Relaxed structures from a DFT study of amorphous Mo54Si36O10; melt-quenched

They can include metastable forms, forms that only their symmetry keeps from distorting, and reference structures, such as a clean host or a free molecule. Many lattices were held, and may come from another functional. Learned potentials proposed many of the starting structures, and made any amorphous part.

A cell of the glass (76 Mo, 14 O and 50 Si atoms), relaxed in PBEsol with its volume free:
140
Lattice="12.5365 0 0 0 12.5365 0 0 0 12.5365" pbc="T T T"
Mo 3.127 9.272 0.027
Si 9.111 5.527 0.176
Mo 7.455 10.597 0.217
O 4.049 7.384 0.296
Mo 7.278 1.036 0.412
Mo 5.295 3.597 0.645
Si 1.715 5.123 0.766
Si 11.379 8.772 0.805
Mo 5.77 8.513 0.894
Mo 5.178 11.534 0.882
Si 9.363 12.147 0.952
Mo 6.804 5.888 1.071
Mo 11.721 6.093 1.227
Si 10.702 3.794 1.308
Mo 8.84 7.881 1.253
Si 7.587 3.564 1.428
Mo 2.505 11.47 1.399
Si 3.822 1.287 1.563
Si 1.241 7.85 1.735
Mo 11.717 11.324 1.658
O 4.941 5.246 1.829
Mo 1.433 2.135 1.92
Mo 3.324 6.487 2.24
Mo 9.107 2.177 2.622
O 4.821 7.782 2.626
Mo 3.793 9.625 2.638
Mo 9.454 10.107 2.566
Si 11.632 1.393 2.66
Mo 9.097 5.354 2.685
Mo 6.044 1.837 2.784
Mo 3.535 3.973 2.76
Si 6.45 10.012 2.754
Mo 7.536 12.17 2.844
Si 1.056 0.043 3.004
Si 1.077 10.065 2.967
Mo 0.961 5.845 3.152
Mo 6.784 7.436 3.211
Mo 11.824 8.407 3.286
Si 9.877 12.471 3.365
Mo 4.85 11.962 3.521
Mo 11.572 3.728 3.577
Si 9.306 7.772 3.637
Si 1.498 3.53 3.941
Mo 3.233 1.259 4.034
O 5.052 3.258 3.997
Mo 6.973 3.98 4.011
Mo 11.842 11.459 4.347
Mo 2.325 8.379 4.442
O 6.21 5.864 4.456
Mo 10.918 6.026 4.472
Si 9.305 3.754 4.643
Mo 2.385 11.27 4.634
Si 7.877 1.446 4.94
Mo 7.685 9.339 4.875
Mo 2.95 5.742 5.035
O 4.06 7.499 4.975
Mo 0.691 1.462 5.114
Mo 10.539 1.601 5.144
Si 10.273 9.529 5.073
Mo 8.185 6.182 5.234
Mo 4.89 9.394 5.199
Si 0.555 6.998 5.34
Mo 9.201 11.735 5.631
Mo 5.432 1.841 5.763
Mo 3.198 3.269 5.771
Mo 6.78 11.758 5.814
Mo 0.563 4.593 5.948
Mo 0.183 9.445 5.857
Si 5.386 5.243 5.971
Si 4.406 11.682 6.01
O 10.025 6.482 6.295
Si 0.789 11.802 6.443
Mo 7.477 3.731 6.506
Si 6.543 7.737 6.596
Mo 10.27 4.456 6.776
Mo 2.845 0.701 6.909
Si 11.888 2.656 6.947
Mo 2.772 9.907 6.941
Mo 4.04 7.36 7.054
O 10.299 12.174 7.332
Si 10.712 9.114 7.412
Mo 8.226 9.452 7.403
Mo 9.376 1.58 7.493
Si 2.53 5.214 7.494
Mo 11.753 6.816 7.457
Mo 8.544 6.42 7.835
Si 1.356 8.171 7.751
Si 5.29 0.339 7.929
Mo 5.606 10.061 7.941
Mo 1.627 2.554 7.953
Si 4.228 3.291 8.062
Mo 11.962 0.459 8.195
Si 0.044 10.459 8.299
Mo 7.678 12 8.257
Si 6.428 5.087 8.353
Mo 6.49 2.334 8.716
Mo 0.219 4.582 8.742
Mo 8.78 3.881 8.949
Mo 3.59 11.236 8.924
Mo 10.055 10.945 9.021
Si 1.656 0.25 9.151
Si 11.054 2.632 9.237
Mo 6.431 7.68 9.156
Si 3.853 8.455 9.273
O 9.195 0.326 9.404
Si 10.588 5.809 9.373
Mo 4.262 5.767 9.481
Mo 1.777 6.662 9.537
Si 9.175 8.406 9.544
Mo 11.76 8.296 9.619
Mo 3.724 1.444 9.75
Mo 1.764 9.71 9.945
Si 2.427 3.927 10.005
Si 7.541 10.147 10.007
O 8.039 2.357 10.073
Si 8.298 5.947 10.341
Mo 5.883 12.096 10.438
Si 11.926 12.293 10.55
Si 8.047 0.733 10.62
Si 5.02 3.576 10.577
O 10.598 11.355 10.942
Mo 5.213 9.675 11.011
O 0.585 11.197 11.043
Si 0.053 5.56 11.187
Mo 10.646 4.068 11.264
Si 5.974 5.945 11.268
Mo 7.487 3.797 11.425
Si 3.447 11.649 11.436
Mo 10.429 7.221 11.481
Mo 7.53 8.01 11.565
Si 3.128 6.417 11.734
Mo 0.865 7.781 11.809
O 11.813 0.732 11.894
Si 12.137 2.351 11.884
Mo 9.625 9.923 11.876
Si 4.962 1.296 11.963
Mo 3.058 3.075 12.263
O 1.145 2.286 12.399
Si 9.281 2.358 12.525
Si 0.765 10.275 12.492

A cell of the glass (76 Mo, 14 O and 50 Si atoms), relaxed in PBEsol with its volume free:
140
Lattice="12.5515 0 0 0 12.5515 0 0 0 12.5515" pbc="T T T"
Mo 5.863 4.433 0.042
Si 7.415 6.569 0.004
Mo 9.929 6.972 0.011
Si 5.669 8.407 0.14
O 0.352 2.698 0.377
Mo 1.657 8.395 0.389
Mo 3.491 3.827 0.506
O 0.544 12.151 0.529
O 10.57 0.736 0.622
Mo 6.253 0.46 0.878
Si 3.376 1.223 0.96
Si 9.347 4.682 1.282
Mo 1.987 5.982 1.394
Mo 7.882 8.603 1.396
O 10.651 3.594 1.474
Si 3.249 10.688 1.499
O 10.89 10.809 1.541
Si 7.992 11.072 1.49
Si 12.253 3.533 1.563
Mo 7.767 2.737 1.72
O 0.132 5.098 1.827
Si 4.615 5.93 1.783
Mo 12.043 7.243 1.784
Mo 3.76 8.236 1.837
Si 5.27 2.508 1.938
Mo 5.615 10.335 1.954
Mo 10.315 9.021 2.23
Mo 1.58 12.287 2.272
Mo 10.309 1.265 2.49
Si 9.232 6.754 2.575
O 12.047 0.143 2.72
Si 6.431 4.568 2.659
O 0.075 2.63 2.857
Mo 4.564 0.298 3.012
Si 3.053 4.246 3.04
O 6.52 8.793 2.955
Mo 8.067 0.353 3.063
Si 1.462 7.972 3.055
Mo 1.966 1.867 3.357
Mo 10.519 11.452 3.393
O 0.935 10.803 3.462
Mo 6.43 6.898 3.638
Mo 0.666 5.451 3.847
Mo 7.796 10.117 3.921
Mo 2.894 10.138 3.957
Si 9.061 2.66 4.073
Mo 8.395 4.938 4.053
Mo 3.31 6.602 4.118
Mo 6.541 2.321 4.345
Si 5.359 11.011 4.43
Mo 11.031 7.014 4.511
Si 4.076 2.3 4.649
Si 10.789 4.539 4.619
Mo 0.047 9.405 4.644
Mo 0.043 12.492 4.622
O 3.953 8.486 4.682
Si 10.061 9.43 4.765
Si 2.948 12.456 4.809
Mo 12.336 2.679 4.916
Mo 5.148 4.612 4.916
Si 7.468 12.305 5.393
Mo 9.822 0.824 5.501
Mo 2.21 4.079 5.46
Si 7.818 8.356 5.737
Si 0.757 7.135 5.767
O 9.39 7.394 5.834
Mo 5.377 7.483 5.845
Si 1.72 1.548 5.92
Si 7.205 5.746 6.051
Si 11.193 11.098 6.137
Mo 5.109 0.466 6.223
Mo 2.689 8.54 6.319
Si 3.429 5.985 6.497
Mo 1.391 11.199 6.456
Mo 8.337 3.329 6.643
Mo 6.317 10.37 6.558
Si 3.854 10.866 6.642
Mo 12.342 5.012 6.718
Mo 9.722 5.592 6.745
Mo 8.891 10.508 6.842
Si 6.107 2.594 6.948
Si 10.779 2.862 6.939
Mo 10.897 8.083 7.1
Mo 12.159 0.683 7.235
Mo 3.663 2.849 7.162
Si 0.458 9.213 7.426
Mo 5.51 5.002 7.726
Mo 0.889 2.824 7.824
Si 4.798 8.965 7.789
Si 9.792 0.196 7.896
Mo 2.785 0.285 7.932
Mo 7.35 0.436 7.871
Mo 7.03 7.732 8.106
Mo 2.461 4.784 8.397
Si 7.882 5.215 8.521
Mo 1.09 7.097 8.508
Mo 11.19 10.694 8.699
Si 11.414 5.994 8.784
Mo 2.671 9.815 8.843
Si 4.901 1.356 8.885
Mo 3.964 6.847 8.858
Si 9.226 9.074 8.859
Si 7.108 10.306 9.035
Si 0.772 11.768 8.997
Mo 9.867 3.791 9.118
Mo 4.912 11.372 9.116
Mo 11.268 1.624 9.395
Mo 6.864 3.111 9.456
Si 11.44 8.343 9.602
Mo 9.355 6.76 9.739
Si 8.826 1.553 9.82
Mo 0.238 4.165 9.828
Mo 2.775 2.573 9.998
Mo 9.102 11.429 10.005
Si 4.452 4.504 10.221
Mo 5.247 8.697 10.203
Mo 6.386 6.123 10.302
Mo 6.707 0.313 10.426
Mo 0.727 9.72 10.518
Mo 2.616 12.291 10.462
Si 2.373 7.816 10.556
Mo 7.849 8.514 10.911
O 11.829 0.884 11.14
Si 10.792 5.015 11.147
O 1.704 1.348 11.235
Mo 12.457 6.846 11.292
Mo 4.761 2.109 11.438
Si 0.303 2.217 11.37
Si 1.965 5.152 11.384
Mo 8.426 4.537 11.461
Mo 3.674 9.886 11.702
Mo 6.652 10.656 11.825
Si 4.649 12.122 11.782
Si 7.289 2.335 11.878
Mo 4.044 6.634 11.913
Si 9.31 10.052 12.176
Mo 11.203 11.651 12.178
Si 1.506 10.99 12.394
Mo 8.75 0.276 12.517
Si 11.7 9.005 12.472

A cell of the glass (76 Mo, 14 O and 50 Si atoms), relaxed in PBEsol with its volume free:
140
Lattice="12.5197 0 0 0 12.5197 0 0 0 12.5197" pbc="T T T"
Mo 0.692 9.183 0.032
Mo 6.146 10.182 0.125
Si 3.749 2.362 0.233
Mo 8.748 11.974 0.28
Si 5.01 5.899 0.475
Si 6.601 7.662 0.457
Si 1.787 11.503 0.51
Si 0.558 1.61 0.634
Mo 7.62 2.256 0.595
Si 10.992 10.417 0.558
Mo 1.849 4.017 0.704
Mo 2.884 7.124 0.651
Si 4.208 11.7 0.931
Mo 10.415 5.824 1.093
Mo 8.685 9.498 1.091
Si 9.617 3.53 1.235
Mo 7.354 5.294 1.447
Mo 10.604 1.269 1.587
Si 4.425 8.936 1.586
Si 12.221 4.221 1.746
O 1.704 8.436 1.666
Mo 0.653 6.667 1.92
Mo 5.421 1.204 2.008
Mo 0.005 11.496 2.232
Si 7.085 11.113 2.332
Si 8.336 0.617 2.448
Si 3.014 5.462 2.498
Si 8.72 7.286 2.487
Mo 10.943 8.573 2.462
Mo 3.415 2.85 2.571
Si 10.056 11.203 2.678
Mo 2.763 0.086 2.759
Si 5.844 3.731 2.772
Mo 6.549 8.501 2.84
Si 0.858 9.283 2.918
Mo 0.563 2.086 2.976
Si 9.154 5.108 3.345
Mo 4.781 10.927 3.253
Mo 8.161 2.844 3.396
Si 11.427 6.04 3.492
Si 4.831 6.709 3.555
Mo 10.939 3.43 3.697
Mo 1.149 4.644 3.86
Si 8.837 9.387 3.89
Mo 10.597 0.657 4.117
Si 0.586 0.031 4.34
Mo 6.702 0.319 4.286
Mo 6.942 5.523 4.357
Si 4.82 1.888 4.487
O 3.739 7.657 4.53
Mo 4.083 4.396 4.602
Mo 2.037 10.626 4.595
Mo 0.278 7.689 4.694
O 5.681 9.389 4.684
Mo 2.328 1.95 4.84
Mo 11.223 10.068 4.753
Mo 9.687 7.056 4.944
Si 8.48 1.519 5.565
Mo 7.295 8.139 5.563
Mo 4.092 12.185 5.551
O 11.256 3.454 5.692
Si 4.275 8.808 5.669
Si 6.359 10.856 5.745
Mo 8.859 11.419 5.733
Mo 6.536 3.326 5.841
Mo 9.293 4.128 5.835
Mo 2.558 6.354 5.778
Mo 11.965 5.325 5.881
Mo 0.033 1.905 6.044
Si 1.983 3.953 6.232
Si 11.483 12.113 6.198
O 5.405 7.678 6.43
Si 9.459 8.997 6.397
Si 1.792 0.006 6.489
O 0.712 6.786 6.499
Si 0.411 10.057 6.578
Si 5.923 0.876 6.681
Mo 5.089 5.579 6.841
Si 7.682 5.896 6.777
Mo 3.925 2.4 6.927
O 2.988 8.041 6.893
Mo 11.621 7.974 7.017
Mo 2.829 10.163 7.03
Si 10.017 6.136 7.358
Mo 10.132 1.127 7.472
O 9.837 3.139 7.587
Mo 7.694 9.972 7.829
Mo 10.679 10.524 7.843
Mo 7.874 2.641 7.959
Mo 5.329 11.108 8.055
Si 8.093 12.45 8.093
Si 1.571 2.083 8.19
Si 5.544 3.574 8.305
Mo 6.263 7.642 8.308
Mo 3.125 4.771 8.393
Mo 3.202 0.097 8.534
Mo 0.22 12.365 8.477
O 1.195 5.169 8.609
Mo 3.542 7.286 8.665
Mo 11.933 5.833 8.948
O 8.178 8.219 8.92
Mo 0.874 9.271 8.972
Mo 5.944 1.161 9.087
O 8.465 4.174 9.262
Mo 8.497 6.209 9.341
Mo 10.501 3.909 9.36
Mo 10.26 8.188 9.373
Si 3.457 9.916 9.392
Si 11.777 1.805 9.708
Si 5.474 5.72 9.681
Mo 3.7 2.475 9.794
Mo 9.941 12.417 9.95
Mo 1.135 3.822 10.11
Si 5.719 9.711 10.081
Si 11.633 10.468 10.17
Mo 7.319 11.525 10.296
Mo 1.592 11.251 10.41
Si 7.826 1.544 10.64
O 6.548 4.679 10.633
Si 12.359 7.772 10.555
Si 2.204 7.565 10.725
Mo 4.468 12.013 10.742
Mo 1.524 1.344 10.781
Mo 7.74 8.478 10.884
Mo 3.359 5.163 11.104
Si 10.664 5.853 11.052
Si 9.37 10.2 11.059
Mo 4.808 7.736 11.162
Mo 8.741 4.208 11.324
O 4.61 3.331 11.529
O 3.456 1.187 11.555
Mo 10.04 1.768 11.656
Mo 11.705 3.573 11.89
Mo 3.435 9.815 11.887
Mo 12.031 12.271 11.861
Mo 0.572 5.946 11.964
Si 6.162 3.909 12.093
Si 8.495 6.54 12.075
Si 6.318 0.299 12.242
Mo 10.577 8.113 12.203
